Relaxed structures from a DFT study of a free-standing (11-20) film of 8 cation layers cut from α (corundum, R-3c) Al2O3; indexed on a 4.8 × 4.8 × 13.0 Å cell, bare

They can include metastable forms, forms that only their symmetry keeps from distorting, and reference structures, such as a clean host or a free molecule. Many lattices were held, and may come from another functional. Learned potentials proposed many of the starting structures, and made any amorphous part.

A film (32 Al and 48 O atoms), relaxed in r2SCAN+rVV10:
80
Lattice="5.1177 0 0 0.7097 6.946 0 0 0 32.4" pbc="T T F"
O 0.902 0.116 7.045
O 3.14 4.358 7.009
O 0.299 2.754 7.104
Al 2.007 3.056 7.606
Al 4.775 1.068 7.821
Al 2.617 5.934 7.815
Al 4.724 4.273 7.92
O 4.502 6.185 8.253
O 3.068 1.869 8.419
O 1.296 4.339 8.664
O 0.233 1.576 9.444
O 3.871 4.111 9.581
O 2.468 6.284 9.624
Al 3.925 2.39 10.205
Al 4.244 5.914 10.183
Al 1.624 0.997 10.335
Al 2.009 4.53 10.307
O 3.427 0.672 10.94
O 2.1 2.768 10.929
O 0.543 5.241 11.174
O 3.096 5.188 11.741
O 4.653 2.786 11.9
O 0.879 0.665 11.962
Al 4.2 1.032 12.63
Al 1.312 2.445 12.632
Al 4.541 4.496 12.623
Al 1.659 5.911 12.66
O 1.22 4.144 13.355
O 4.982 6.275 13.362
O 2.756 1.739 13.547
O 0.195 1.741 14.1
O 3.782 4.142 14.284
O 2.428 6.269 14.297
Al 1.636 1.029 15.013
Al 3.871 2.442 15.013
Al 1.993 4.496 15.015
Al 4.22 5.913 15.01
O 3.426 0.67 15.736
O 2.078 2.796 15.737
O 0.547 5.206 15.929
O 3.108 5.206 16.471
O 0.867 0.67 16.663
O 4.637 2.795 16.664
Al 4.191 1.023 17.386
Al 1.308 2.437 17.387
Al 4.552 4.498 17.389
Al 1.661 5.916 17.385
O 1.226 4.143 18.103
O 4.99 6.269 18.115
O 2.75 1.724 18.299
O 0.188 1.727 18.853
O 3.79 4.137 19.037
O 2.434 6.267 19.044
Al 1.996 4.5 19.74
Al 1.633 1.02 19.768
Al 3.863 2.433 19.77
Al 4.231 5.915 19.776
O 2.065 2.8 20.437
O 3.409 0.68 20.5
O 0.558 5.223 20.659
O 3.111 5.171 21.226
O 0.844 0.698 21.47
O 4.635 2.793 21.459
Al 1.32 2.47 22.064
Al 1.644 5.881 22.093
Al 4.137 1.076 22.194
Al 4.527 4.498 22.216
O 1.185 4.127 22.776
O 4.9 6.301 22.818
O 2.711 1.891 22.955
O 2.357 6.073 23.736
O 4.993 1.597 23.981
O 4.269 4.227 24.146
Al 4.047 6.139 24.479
Al 3.286 2.399 24.578
Al 1.035 4.478 24.585
Al 0.936 0.41 24.794
O 2.644 0.713 25.295
O 2.041 3.351 25.355
O 5.631 6.055 25.391

A film (32 Al and 48 O atoms), relaxed in r2SCAN+rVV10:
80
Lattice="5.1177 0 0 0.7097 6.946 0 0 0 32.4" pbc="T T F"
O 0.881 0.105 7.019
O 3.117 4.347 6.987
O 5.395 2.743 7.082
Al 1.985 3.045 7.585
Al 4.754 1.056 7.799
Al 2.597 5.925 7.791
Al 4.702 4.262 7.898
O 4.481 6.175 8.23
O 3.046 1.857 8.398
O 1.273 4.327 8.643
O 0.212 1.565 9.422
O 3.849 4.1 9.559
O 2.447 6.274 9.6
Al 3.903 2.379 10.183
Al 4.222 5.903 10.161
Al 1.603 0.987 10.312
Al 1.988 4.52 10.285
O 3.405 0.662 10.918
O 2.078 2.757 10.907
O 5.639 5.231 11.152
O 3.074 5.179 11.718
O 0.857 0.655 11.94
O 4.632 2.775 11.877
Al 4.178 1.022 12.607
Al 1.29 2.435 12.61
Al 4.52 4.486 12.601
Al 1.637 5.901 12.638
O 1.199 4.134 13.332
O 4.961 6.264 13.34
O 2.735 1.728 13.525
O 5.291 1.731 14.078
O 3.76 4.132 14.261
O 2.407 6.258 14.275
Al 1.615 1.018 14.992
Al 3.849 2.432 14.991
Al 1.972 4.486 14.992
Al 4.199 5.903 14.988
O 3.405 0.66 15.715
O 2.057 2.786 15.716
O 5.644 5.194 15.907
O 3.086 5.194 16.447
O 0.847 0.659 16.64
O 4.615 2.787 16.641
Al 4.175 1.013 17.364
Al 1.287 2.432 17.366
Al 4.531 4.489 17.365
Al 1.642 5.902 17.365
O 1.203 4.133 18.091
O 4.971 6.258 18.09
O 2.732 1.723 18.28
O 5.291 1.722 18.824
O 3.761 4.135 19.017
O 2.413 6.256 19.017
Al 1.621 1.009 19.735
Al 3.844 2.436 19.736
Al 1.964 4.497 19.744
Al 4.211 5.893 19.744
O 3.41 0.656 20.449
O 2.055 2.789 20.449
O 5.646 5.195 20.659
O 3.088 5.195 21.219
O 0.853 0.66 21.402
O 4.613 2.784 21.402
Al 4.187 1 22.081
Al 1.279 2.444 22.082
Al 4.516 4.495 22.16
Al 1.661 5.896 22.16
O 1.187 4.126 22.813
O 4.989 6.264 22.814
O 2.733 1.722 22.939
O 5.293 1.722 23.638
O 3.756 4.153 23.869
O 2.421 6.237 23.868
Al 1.721 1.062 24.433
Al 3.747 2.381 24.434
Al 1.789 4.418 24.524
Al 4.39 5.971 24.525
O 3.366 0.675 25.158
O 2.102 2.768 25.158
O 0.531 5.194 25.413

A film (32 Al and 48 O atoms), relaxed in r2SCAN+rVV10:
80
Lattice="5.1177 0 0 0.7097 6.946 0 0 0 32.5" pbc="T T F"
O 3.091 5.21 7.016
O 0.809 0.691 7.27
O 4.663 2.783 7.27
Al 4.349 4.433 7.904
Al 1.832 5.987 7.904
Al 4.282 1.077 7.994
Al 1.191 2.397 7.995
O 1.2 4.168 8.561
O 4.982 6.251 8.56
O 2.736 1.737 8.79
O 0.177 1.737 9.489
O 3.749 4.14 9.615
O 2.434 6.279 9.615
Al 1.632 1.015 10.347
Al 3.841 2.459 10.347
Al 1.96 4.509 10.268
Al 4.223 5.91 10.268
O 3.415 0.675 11.026
O 2.058 2.799 11.026
O 0.532 5.21 11.21
O 3.091 5.21 11.769
O 0.855 0.671 11.979
O 4.618 2.803 11.979
Al 4.184 1.024 12.693
Al 1.289 2.45 12.693
Al 4.526 4.512 12.684
Al 1.656 5.908 12.684
O 1.207 4.15 13.411
O 4.976 6.27 13.411
O 2.737 1.737 13.605
O 0.178 1.737 14.149
O 3.766 4.148 14.337
O 2.417 6.272 14.337
Al 1.622 1.028 15.063
Al 3.851 2.446 15.063
Al 1.977 4.504 15.062
Al 4.206 5.916 15.062
O 3.412 0.673 15.788
O 2.061 2.801 15.788
O 0.533 5.21 15.981
O 3.091 5.21 16.52
O 0.853 0.673 16.712
O 4.62 2.801 16.712
Al 4.181 1.028 17.437
Al 1.293 2.447 17.437
Al 4.536 4.504 17.438
Al 1.647 5.916 17.438
O 1.207 4.148 18.163
O 4.976 6.273 18.163
O 2.737 1.737 18.352
O 0.178 1.737 18.896
O 3.766 4.15 19.089
O 2.417 6.271 19.089
Al 1.626 1.024 19.808
Al 3.848 2.45 19.807
Al 1.968 4.512 19.816
Al 4.215 5.908 19.816
O 3.414 0.671 20.521
O 2.059 2.803 20.521
O 0.533 5.21 20.731
O 3.092 5.21 21.291
O 0.857 0.675 21.474
O 4.617 2.799 21.474
Al 4.191 1.015 22.154
Al 1.283 2.459 22.154
Al 4.519 4.51 22.232
Al 1.664 5.911 22.232
O 1.19 4.141 22.885
O 4.993 6.28 22.885
O 2.737 1.737 23.011
O 0.178 1.737 23.71
O 3.759 4.168 23.94
O 2.424 6.252 23.94
Al 1.723 1.078 24.506
Al 3.75 2.397 24.506
Al 1.791 4.433 24.596
Al 4.392 5.987 24.596
O 3.368 0.691 25.231
O 2.105 2.783 25.231
O 0.533 5.21 25.484

A film (32 Al and 48 O atoms), relaxed in r2SCAN+rVV10:
80
Lattice="5.1177 0 0 0.7097 6.946 0 0 0 32.4" pbc="T T F"
O 0.887 0.119 7.014
O 3.124 4.362 6.982
O 0.284 2.757 7.077
Al 1.992 3.06 7.579
Al 4.761 1.071 7.793
Al 2.603 5.939 7.786
Al 4.709 4.277 7.893
O 4.487 6.189 8.225
O 3.053 1.872 8.392
O 1.28 4.342 8.637
O 0.218 1.579 9.417
O 3.856 4.115 9.554
O 2.453 6.289 9.595
Al 3.91 2.394 10.178
Al 4.229 5.918 10.156
Al 1.609 1.001 10.308
Al 1.994 4.534 10.279
O 3.412 0.676 10.913
O 2.085 2.772 10.902
O 5.646 5.245 11.147
O 3.081 5.193 11.713
O 0.864 0.669 11.935
O 4.639 2.79 11.873
Al 4.185 1.036 12.603
Al 1.297 2.449 12.605
Al 4.527 4.5 12.596
Al 1.644 5.916 12.634
O 1.206 4.148 13.328
O 4.968 6.278 13.336
O 2.742 1.743 13.521
O 0.181 1.745 14.074
O 3.768 4.146 14.256
O 2.415 6.272 14.271
Al 1.622 1.032 14.989
Al 3.856 2.447 14.985
Al 1.979 4.499 14.988
Al 4.208 5.917 14.985
O 3.413 0.675 15.71
O 2.064 2.8 15.713
O 0.535 5.207 15.903
O 3.096 5.207 16.444
O 0.856 0.672 16.637
O 4.621 2.802 16.636
Al 4.183 1.033 17.357
Al 1.295 2.446 17.367
Al 4.538 4.5 17.364
Al 1.652 5.913 17.36
O 1.208 4.149 18.09
O 4.982 6.276 18.08
O 2.736 1.732 18.279
O 5.288 1.734 18.816
O 3.763 4.156 19.022
O 2.429 6.262 19.016
Al 1.607 1.013 19.741
Al 3.836 2.443 19.734
Al 4.217 5.935 19.716
Al 1.976 4.514 19.752
O 2.043 2.804 20.441
O 3.405 0.671 20.462
O 0.536 5.216 20.632
O 3.09 5.191 21.276
O 0.839 0.629 21.362
O 4.613 2.829 21.375
Al 4.643 4.555 22.001
Al 4.131 1.032 22.132
Al 1.26 2.417 22.068
Al 1.739 5.956 22.303
O 2.684 1.783 22.938
O 1.149 4.114 22.912
O 4.985 6.225 22.863
O 5.276 1.619 23.455
O 2.583 6.335 23.917
Al 1.807 1.177 24.407
Al 4.354 6.1 24.624
O 3.469 3.915 24.665
Al 1.671 4.204 24.754
Al 4.414 2.388 24.86
O 3.421 0.912 25.264
O 1.053 2.585 25.388
O 0.57 5.36 25.418
